Relaxed surfaces of Mg2Ni12P7 (P-6)

Miller indices refer to the conventional cell with roughly a = 9.0 Å, c = 3.5 Å. A slab's termination, or an adsorbate's site, needn't be the most stable one. Unless it was free, the lattice is the bulk crystal's, which may come from another functional.

A (10-10) slab (2 Mg, 12 Ni and 7 P atoms), relaxed in RPBE with the first 8 atoms held:
21
Lattice="3.6013 0 0 0 9.1278 0 0 0 20.9959" pbc="T T F"
Ni 0 2.592 9.091
Ni 0 6.388 9.347
Ni 1.801 4.439 9.832
P 1.801 2.172 10.449
Mg 0 0 10.758
Ni 1.801 6.812 11.137
P 0 5.371 11.382
Ni 0 3.174 11.587
P 0 1.464 7.149
Ni 1.801 3.236 7.402
Ni 1.801 5.848 7.674
P 0 4.566 7.812
Ni 0 8.441 7.868
Ni 1.801 0.888 8.546
P 1.801 7.748 8.954
Ni 1.801 1.644 12.637
Ni 0 6.936 12.905
P 1.801 8.264 12.979
Mg 1.801 4.503 13.301
Ni 0 0.235 13.533
P 0 2.491 13.77

A (10-10) slab (2 Mg, 12 Ni and 7 P atoms), relaxed in RPBE with the first 11 atoms held:
21
Lattice="3.6013 0 0 0 9.1278 0 0 0 20.9959" pbc="T T F"
P 0 1.464 5.899
Ni 1.801 3.236 6.152
Ni 1.801 5.848 6.424
P 0 4.566 6.562
Ni 0 8.441 6.618
Ni 1.801 0.888 7.296
P 1.801 7.748 7.704
Ni 0 2.592 7.841
Ni 0 6.388 8.097
Ni 1.801 4.439 8.582
P 1.801 2.172 9.199
Mg 0 9.103 9.523
Ni 1.801 6.826 9.825
P 0 5.318 10.034
Ni 0 3.133 10.305
Ni 1.801 1.609 11.379
Ni 0 6.87 11.591
P 1.801 8.203 11.707
Mg 1.801 4.482 12.003
Ni 0 0.18 12.257
P 0 2.452 12.501

A (10-10) slab (2 Mg, 12 Ni and 7 P atoms), relaxed in RPBE with the first 11 atoms held:
21
Lattice="3.6013 0 0 0 9.1278 0 0 0 20.9959" pbc="T T F"
P 0 2.491 5.976
Ni 0 0.235 6.213
Mg 1.801 4.503 6.445
Ni 0 6.936 6.841
P 1.801 8.264 6.767
Ni 1.801 1.644 7.109
Ni 0 3.174 8.159
P 0 5.371 8.364
Ni 1.801 6.812 8.609
Mg 0 0 8.988
P 1.801 2.172 9.297
Ni 1.801 4.427 9.615
Ni 0 6.295 10.412
Ni 0 2.67 10.622
P 1.801 7.704 10.768
Ni 1.801 0.891 11.164
Ni 0 8.429 11.802
P 0 4.524 12.006
Ni 1.801 5.766 12.02
Ni 1.801 3.202 12.333
P 0 1.456 12.542

A (10-10) slab with C added as an adsorbate (1 C, 4 Mg, 24 Ni and 14 P atoms), relaxed in RPBE with the first 22 atoms held:
43
Lattice="7.2026 0 0 0 9.1278 0 0 0 20.9959" pbc="T T F"
P 0 2.491 5.976
P 3.601 2.491 5.976
Ni 0 0.235 6.213
Ni 3.601 0.235 6.213
Mg 1.801 4.503 6.445
Mg 5.402 4.503 6.445
Ni 0 6.936 6.841
Ni 3.601 6.936 6.841
P 1.801 8.264 6.767
P 5.402 8.264 6.767
Ni 1.801 1.644 7.109
Ni 5.402 1.644 7.109
Ni 0 3.174 8.159
Ni 3.601 3.174 8.159
P 0 5.371 8.364
P 3.601 5.371 8.364
Ni 1.801 6.812 8.609
Ni 5.402 6.812 8.609
Mg 0 0 8.988
Mg 3.601 0 8.988
P 1.801 2.172 9.297
P 5.402 2.172 9.297
Ni 1.789 4.422 9.65
Ni 5.414 4.422 9.65
Ni 0 6.328 10.382
Ni 3.601 6.296 10.415
Ni 3.601 2.686 10.636
Ni 0 2.585 10.682
P 1.818 7.705 10.748
P 5.385 7.705 10.748
Ni 1.783 0.895 11.199
Ni 5.42 0.895 11.199
Ni 0 8.416 11.745
Ni 3.601 8.455 11.802
P 0 4.528 11.924
P 3.601 4.594 11.997
Ni 1.772 5.808 12.024
Ni 5.431 5.808 12.024
C 0 1.137 12.094
Ni 1.852 3.247 12.387
Ni 5.351 3.247 12.387
P 3.601 1.48 12.548
P 0 2.336 13.406

A (10-10) slab with C added as an adsorbate (1 C, 4 Mg, 24 Ni and 14 P atoms), relaxed in RPBE with the first 22 atoms held:
43
Lattice="7.2026 0 0 0 9.1278 0 0 0 20.9959" pbc="T T F"
P 0 1.464 5.899
P 3.601 1.464 5.899
Ni 1.801 3.236 6.152
Ni 5.402 3.236 6.152
Ni 1.801 5.848 6.424
Ni 5.402 5.848 6.424
P 0 4.566 6.562
P 3.601 4.566 6.562
Ni 0 8.441 6.618
Ni 3.601 8.441 6.618
Ni 1.801 0.888 7.296
Ni 5.402 0.888 7.296
P 1.801 7.748 7.704
P 5.402 7.748 7.704
Ni 0 2.592 7.841
Ni 3.601 2.592 7.841
Ni 0 6.388 8.097
Ni 3.601 6.388 8.097
Ni 1.801 4.439 8.582
Ni 5.402 4.439 8.582
P 1.801 2.172 9.199
P 5.402 2.172 9.199
Mg 0 9.082 9.48
Mg 3.601 9.1 9.513
Ni 1.811 6.821 9.805
Ni 5.391 6.821 9.805
P 0 5.318 10
P 3.601 5.291 10.002
Ni 3.601 3.084 10.317
Ni 0 3.169 10.498
Ni 1.788 1.506 11.331
Ni 5.414 1.506 11.33
Ni 0 6.892 11.514
Ni 3.601 6.839 11.584
P 1.816 8.162 11.695
P 5.387 8.163 11.695
C 0 1.973 12.085
Mg 2.054 4.668 12.122
Mg 5.148 4.668 12.122
Ni 0 0.114 12.217
Ni 3.601 0.142 12.298
P 3.601 2.392 12.472
P 0 3.495 12.986

A (10-10) slab (4 Mg, 24 Ni and 14 P atoms), relaxed in RPBE with the first 22 atoms held:
42
Lattice="7.2026 0 0 0 9.1278 0 0 0 20.9959" pbc="T T F"
P 0 2.491 5.976
P 3.601 2.491 5.976
Ni 0 0.235 6.213
Ni 3.601 0.235 6.213
Mg 1.801 4.503 6.445
Mg 5.402 4.503 6.445
Ni 0 6.936 6.841
Ni 3.601 6.936 6.841
P 1.801 8.264 6.767
P 5.402 8.264 6.767
Ni 1.801 1.644 7.109
Ni 5.402 1.644 7.109
Ni 0 3.174 8.159
Ni 3.601 3.174 8.159
P 0 5.371 8.364
P 3.601 5.371 8.364
Ni 1.801 6.812 8.609
Ni 5.402 6.812 8.609
Mg 0 0 8.988
Mg 3.601 0 8.988
P 1.801 2.172 9.297
P 5.402 2.172 9.297
Ni 1.803 4.423 9.606
Ni 5.4 4.423 9.606
Ni 0 6.268 10.42
Ni 3.601 6.272 10.419
Ni 3.601 2.65 10.614
Ni 0 2.657 10.621
P 1.801 7.689 10.765
P 5.402 7.689 10.765
Ni 1.803 0.877 11.149
Ni 5.4 0.877 11.149
Ni 0 8.422 11.79
Ni 3.601 8.42 11.798
P 0 4.505 12.033
P 3.601 4.509 12.005
Ni 1.8 5.755 12.029
Ni 5.403 5.755 12.029
Ni 1.805 3.186 12.328
Ni 5.397 3.186 12.328
P 0 1.447 12.538
P 3.601 1.449 12.54

A (10-10) slab with O added as an adsorbate (4 Mg, 24 Ni, 1 O and 14 P atoms), relaxed in RPBE with the first 22 atoms held:
43
Lattice="7.2026 0 0 0 9.1278 0 0 0 20.9959" pbc="T T F"
P 0 1.464 5.899
P 3.601 1.464 5.899
Ni 1.801 3.236 6.152
Ni 5.402 3.236 6.152
Ni 1.801 5.848 6.424
Ni 5.402 5.848 6.424
P 0 4.566 6.562
P 3.601 4.566 6.562
Ni 0 8.441 6.618
Ni 3.601 8.441 6.618
Ni 1.801 0.888 7.296
Ni 5.402 0.888 7.296
P 1.801 7.748 7.704
P 5.402 7.748 7.704
Ni 0 2.592 7.841
Ni 3.601 2.592 7.841
Ni 0 6.388 8.097
Ni 3.601 6.388 8.097
Ni 1.801 4.439 8.582
Ni 5.402 4.439 8.582
P 1.801 2.172 9.199
P 5.402 2.172 9.199
Mg 0 9.108 9.526
Mg 3.602 9.115 9.529
Ni 1.812 6.821 9.825
Ni 5.39 6.82 9.826
P 0 5.323 10.048
P 3.601 5.331 10.066
Ni 0 3.12 10.267
Ni 3.601 3.158 10.326
Ni 1.817 1.621 11.389
Ni 5.385 1.623 11.389
Ni 0 6.965 11.527
Ni 3.6 6.904 11.6
P 1.809 8.246 11.706
P 5.393 8.243 11.707
Mg 1.724 4.541 12.149
Mg 5.478 4.541 12.149
Ni 3.602 0.217 12.293
Ni 7.201 0.19 12.359
P -0.001 2.38 12.356
P 3.601 2.519 12.529
O -0.001 3.773 13.226

A (10-10) slab with O added as an adsorbate (4 Mg, 24 Ni, 1 O and 14 P atoms), relaxed in RPBE with the first 22 atoms held:
43
Lattice="7.2026 0 0 0 9.1278 0 0 0 20.9959" pbc="T T F"
P 0 1.464 5.899
P 3.601 1.464 5.899
Ni 1.801 3.236 6.152
Ni 5.402 3.236 6.152
Ni 1.801 5.848 6.424
Ni 5.402 5.848 6.424
P 0 4.566 6.562
P 3.601 4.566 6.562
Ni 0 8.441 6.618
Ni 3.601 8.441 6.618
Ni 1.801 0.888 7.296
Ni 5.402 0.888 7.296
P 1.801 7.748 7.704
P 5.402 7.748 7.704
Ni 0 2.592 7.841
Ni 3.601 2.592 7.841
Ni 0 6.388 8.097
Ni 3.601 6.388 8.097
Ni 1.801 4.439 8.582
Ni 5.402 4.439 8.582
P 1.801 2.172 9.199
P 5.402 2.172 9.199
Mg 0.002 9.092 9.502
Mg 3.599 9.1 9.515
Ni 1.781 6.807 9.823
Ni 5.422 6.812 9.82
P 7.2 5.304 10.014
P 3.603 5.308 10.072
Ni 3.605 3.14 10.34
Ni 7.2 3.119 10.318
Ni 1.827 1.582 11.359
Ni 5.376 1.564 11.354
Ni 3.605 6.908 11.533
Ni 7.197 6.784 11.707
P 1.806 8.168 11.687
P 5.396 8.186 11.679
Ni 0.005 0.113 12.177
Ni 3.595 0.177 12.262
Mg 1.622 4.465 12.332
Mg 5.584 4.463 12.34
P 7.201 2.277 12.45
P 3.605 2.483 12.525
O 0.003 5.331 13.013
